Relaxed structures from a DFT study of Al on Ni's site paired with one Ni vacancy in Ni2Al3 (P-3m1)

They can include metastable forms and reference structures, such as a clean host or a free molecule. Learned potentials proposed many of the starting structures, and made any amorphous part.

A periodic cell (Al82Ni52), relaxed in r2SCAN:
134
Lattice="-6.009 -10.4079 0 -12.018 0 0 0 0 -14.5993" pbc="T T T"
Al -8.039 -6.934 -14.589
Al -10.04 -3.451 -14.574
Ni -14.042 -8.082 -13.901
Ni -10.038 -8.09 -13.887
Ni -6.029 -8.081 -13.896
Ni -12.045 -4.619 -13.889
Ni -8.03 -4.619 -13.863
Ni -4.03 -4.615 -13.898
Ni -10.035 -1.134 -13.894
Ni -6.026 -1.139 -13.896
Ni -2.027 -1.141 -13.894
Al -16.041 -9.236 -12.898
Al -12.047 -9.236 -12.898
Al -8.027 -9.242 -12.893
Al -14.046 -5.775 -12.898
Al -10.043 -5.775 -12.895
Al -6.023 -5.774 -12.893
Al -12.038 -2.298 -12.901
Al -8.031 -2.292 -12.906
Al -4.025 -2.305 -12.895
Al -14.04 -8.085 -11.456
Al -10.034 -8.088 -11.453
Al -6.029 -8.087 -11.453
Al -12.042 -4.615 -11.454
Al -8.033 -4.615 -11.46
Al -4.024 -4.615 -11.455
Al -10.034 -1.144 -11.453
Al -6.027 -1.143 -11.455
Al -2.018 -1.147 -11.45
Ni -16.043 -9.243 -10.456
Ni -12.035 -9.244 -10.458
Ni -8.028 -9.246 -10.453
Ni -14.041 -5.771 -10.457
Ni -10.038 -5.773 -10.46
Ni -6.029 -5.771 -10.456
Ni -12.034 -2.303 -10.46
Ni -8.032 -2.299 -10.471
Ni -4.021 -2.3 -10.458
Al -14.041 -10.396 -9.758
Al -12.042 -6.928 -9.752
Al -4.027 -6.927 -9.77
Al -10.035 -3.46 -9.768
Al -6.024 -3.458 -9.763
Al -2.022 -3.463 -9.751
Al -10.028 -10.403 -9.732
Al -6.02 -10.4 -9.743
Al -8.031 -6.927 -9.745
Ni -8.033 -4.606 -9.06
Ni -14.044 -8.086 -9.031
Ni -10.035 -8.087 -9.035
Ni -6.027 -8.086 -9.028
Ni -12.039 -4.613 -9.024
Ni -4.029 -4.616 -9.027
Ni -10.027 -1.153 -9.01
Ni -2.001 -1.157 -9.017
Ni -6.032 -1.147 -9.026
Al -10.053 -5.799 -8.054
Al -8.009 -2.294 -8.059
Al -16.04 -9.206 -8.05
Al -12.046 -9.221 -8.046
Al -8.031 -9.229 -8.039
Al -14.073 -5.79 -8.047
Al -5.996 -5.793 -8.043
Al -12.017 -2.328 -8.033
Al -4.022 -2.314 -8.047
Al -8.026 -4.664 -6.722
Al -14.044 -8.084 -6.587
Al -10.049 -8.106 -6.596
Al -6.021 -8.104 -6.589
Al -12.088 -4.712 -6.614
Al -4.02 -4.601 -6.584
Al -10.005 -1.059 -6.609
Al -5.96 -1.095 -6.603
Al -2.066 -1.126 -6.597
Ni -16.051 -9.264 -5.592
Ni -8.012 -9.292 -5.598
Ni -12.048 -9.25 -5.595
Ni -14.047 -5.748 -5.594
Ni -9.991 -5.68 -5.571
Ni -6.094 -5.71 -5.565
Ni -3.999 -2.294 -5.599
Al -10.309 -3.266 -5.179
Al -8.038 -7.029 -4.983
Al -14.031 -10.401 -4.862
Al -10.034 -10.38 -4.865
Al -12.05 -6.939 -4.91
Al -4.037 -6.92 -4.902
Al -6.011 -3.373 -4.931
Al -1.99 -3.441 -4.834
Al -0.023 -0.02 -4.821
Ni -14.053 -8.07 -4.174
Ni -10.04 -8.084 -4.171
Ni -6.031 -8.074 -4.17
Ni -12.021 -4.627 -4.152
Al -8.187 -4.572 -4.198
Ni -4.044 -4.61 -4.169
Ni -10.029 -1.134 -4.156
Ni -6.003 -1.118 -4.167
Ni -2.045 -1.134 -4.168
Al -16.039 -9.215 -3.165
Al -12.043 -9.222 -3.163
Al -8.035 -9.237 -3.163
Al -14.051 -5.78 -3.168
Al -12.098 -2.264 -3.245
Al -4.022 -2.297 -3.162
Al -7.97 -2.121 -3.213
Al -10.209 -5.926 -3.119
Al -5.961 -5.82 -3.139
Ni -9.977 -3.459 -2.661
Al -14.042 -8.079 -1.722
Al -10.024 -8.129 -1.696
Al -6.036 -8.105 -1.713
Al -12.099 -4.589 -1.705
Al -4.012 -4.596 -1.719
Al -10.063 -1.102 -1.714
Al -6.001 -1.132 -1.708
Al -2.018 -1.147 -1.717
Al -8.002 -4.636 -1.626
Ni -8.055 -2.312 -0.75
Ni -16.046 -9.236 -0.723
Ni -12.036 -9.239 -0.719
Ni -8.032 -9.245 -0.717
Ni -14.047 -5.766 -0.721
Ni -6.03 -5.769 -0.724
Ni -10.04 -5.744 -0.729
Ni -12.021 -2.308 -0.74
Ni -4.024 -2.298 -0.716
Al -14.04 -10.4 -0.026
Al -10.033 -10.398 0.001
Al -6.032 -10.4 -0.003
Al -12.037 -6.925 -0.021
Al -4.027 -6.926 -0.011
Al -2.022 -3.45 0.001
Al -6.03 -3.448 0
